Relaxed point defects in MgIn2Te4 (I-4)

Each is one defect in a periodic cell, named by the atoms that it adds and removes. Nearby atoms may have rearranged, and its site needn't be the most stable one. Unless it was free, the lattice is the bulk crystal's, which may come from another functional.

One interstitial Ag atom (AgIn4Mg2Te8), relaxed in r2SCAN+rVV10 with the lattice free:
15
Lattice="-6.3935 0 0 -6.3935 -6.3935 0 -12.787 -12.7871 12.9002" pbc="T T T"
Te -8.006 -7.931 1.654
Te -11.172 -4.868 1.654
In -12.786 -9.596 3.331
Ag -9.589 -6.4 3.331
Te -14.451 -11.21 5.008
Te -11.121 -7.982 5.008
In -19.18 -12.793 6.714
Mg -15.983 -9.596 6.723
Te -20.643 -14.554 8.366
Te -11.322 -11.032 8.366
In -15.983 -12.793 9.781
Te -20.615 -17.454 11.195
Te -17.744 -14.526 11.196
In -22.376 -15.99 12.848
Mg -19.18 -12.793 12.839
